Relaxed structures: Pm-3m KZnF3(100) on I4/mmm K2MgH4(001)

1 cell of KZnF3(100) on 1 of K2MgH4(001), with [001] along [010]; the film is strained by −1.2% and −1.2% in the plane and +1.2% along its normal. The learned potential PET-MAD placed the film on the substrate, for up to three pairs of terminations. DFT then relaxed up to 6 Å on each side of the interface, with the rest of the substrate held and the rest of the film rigid, and the same atoms of each slab alone.

The interface (15 F, 12 H, 11 K, 3 Mg and 5 Zn atoms), relaxed in r2SCAN+rVV10:
46
Lattice="3.9862 0 0 0 3.9862 0 0 0 50.4" pbc="T T F"
K 1.99 1.988 6.538
H 3.979 3.982 6.502
H 1.991 0.004 8.491
Mg 3.985 0 8.476
H 0.003 1.993 8.495
K 1.987 1.989 10.412
H 3.983 3.985 10.479
K 0 0 13.232
H 1.993 1.993 13.182
H 1.993 0 15.181
H 0 1.993 15.181
Mg 1.993 1.993 15.181
K 0 0 17.13
H 1.993 1.993 17.179
K 2.021 1.988 19.939
H 0.029 3.981 19.861
Mg 0.031 3.981 21.834
H 0.031 1.988 21.867
H 2.024 3.981 21.867
H 0.034 3.981 23.831
K 2.027 1.988 23.905
Zn 0.036 3.981 25.57
F 0.036 1.988 25.715
F 2.029 3.981 25.715
F 0.038 3.981 27.637
K 2.031 1.988 27.706
F 0.041 1.988 29.682
Zn 0.04 3.981 29.668
F 2.033 3.981 29.682
K 2.034 1.988 31.701
F 0.041 3.981 31.701
F 0.041 1.988 33.742
Zn 0.041 3.981 33.742
F 2.034 3.981 33.742
K 2.034 1.988 35.783
F 0.041 3.981 35.783
F 0.041 1.988 37.823
Zn 0.041 3.981 37.823
F 2.034 3.981 37.823
K 2.032 1.984 39.827
F 0.04 3.98 39.857
F 0.039 1.987 41.863
Zn 0.037 3.981 41.907
F 2.031 3.978 41.862
K 2.031 1.986 43.765
F 0.036 3.979 43.917

The strained slab of Pm-3m KZnF3(100) alone (15 F, 5 K and 5 Zn atoms), relaxed in r2SCAN+rVV10:
25
Lattice="3.9862 0 0 0 3.9862 0 0 0 32" pbc="T T F"
F 0.05 1.985 6.822
F 2.043 3.979 6.824
Zn 0.05 3.979 6.908
K 2.045 1.985 8.84
F 0.051 3.979 8.899
F 0.052 1.984 10.922
Zn 0.052 3.978 10.934
F 2.045 3.978 10.922
K 2.047 1.985 12.959
F 0.054 3.978 12.959
F 0.054 1.985 15
Zn 0.054 3.978 15
F 2.047 3.978 15
K 2.047 1.985 17.04
F 0.054 3.978 17.04
F 0.054 1.985 19.081
Zn 0.054 3.978 19.081
F 2.047 3.978 19.081
K 2.045 1.98 21.084
F 0.053 3.976 21.114
F 0.052 1.984 23.12
F 2.044 3.975 23.12
Zn 0.05 3.977 23.165
K 2.044 1.983 25.023
F 0.049 3.976 25.175

The interface (15 F, 12 H, 11 K, 3 Mg and 5 Zn atoms), relaxed in r2SCAN+rVV10:
46
Lattice="3.9862 0 0 0 3.9862 0 0 0 51.84" pbc="T T F"
K 1.99 1.988 6.827
H 3.979 3.982 6.792
H 1.991 0.004 8.781
Mg 3.985 0 8.766
H 0.003 1.993 8.785
K 1.987 1.989 10.702
H 3.983 3.985 10.769
K 0 0 13.521
H 1.993 1.993 13.471
H 1.993 0 15.47
H 0 1.993 15.47
Mg 1.993 1.993 15.47
K 0 0 17.419
H 1.993 1.993 17.469
K 1.997 1.992 20.234
H 0.005 3.985 20.173
H 0.005 1.992 22.169
Mg 0.005 3.985 22.172
H 1.998 3.985 22.169
K 1.998 1.991 24.117
H 0.005 3.985 24.166
F 2.002 1.989 26.726
K 0.009 3.982 26.892
Zn 2.002 1.989 28.748
F 0.009 1.989 28.786
F 2.003 3.982 28.786
F 2.003 1.988 30.789
K 0.009 3.982 30.815
F 0.01 1.989 32.822
Zn 2.003 1.989 32.822
F 2.003 3.982 32.822
F 2.003 1.989 34.863
K 0.01 3.982 34.863
F 0.01 1.989 36.903
Zn 2.003 1.989 36.903
F 2.003 3.982 36.903
F 2.003 1.989 38.944
K 0.01 3.982 38.944
F 0.007 1.988 40.978
Zn 2 1.99 40.971
F 1.999 3.983 40.976
F 1.999 1.988 43.003
K 0.005 3.981 43.065
Zn 1.996 1.991 45.002
F 0.003 1.989 45.074
F 1.996 3.984 45.079

The strained slab of Pm-3m KZnF3(100) alone (15 F, 5 K and 5 Zn atoms), relaxed in r2SCAN+rVV10:
25
Lattice="3.9862 0 0 0 3.9862 0 0 0 32" pbc="T T F"
F 2.002 1.988 6.825
K 0.009 3.98 6.976
Zn 2.003 1.989 8.836
F 0.01 1.986 8.877
F 2.003 3.982 8.877
F 2.005 1.988 10.885
K 0.013 3.981 10.914
F 0.013 1.99 12.918
Zn 2.006 1.99 12.918
F 2.006 3.983 12.918
F 2.006 1.99 14.959
K 0.013 3.983 14.959
F 0.013 1.99 17
Zn 2.006 1.99 17
F 2.006 3.983 17
F 2.006 1.99 19.04
K 0.013 3.983 19.04
F 0.011 1.989 21.074
Zn 2.003 1.991 21.067
F 2.003 3.984 21.072
F 2.003 1.989 23.099
K 0.009 3.982 23.162
Zn 2 1.992 25.099
F 0.007 1.99 25.171
F 1.999 3.985 25.175
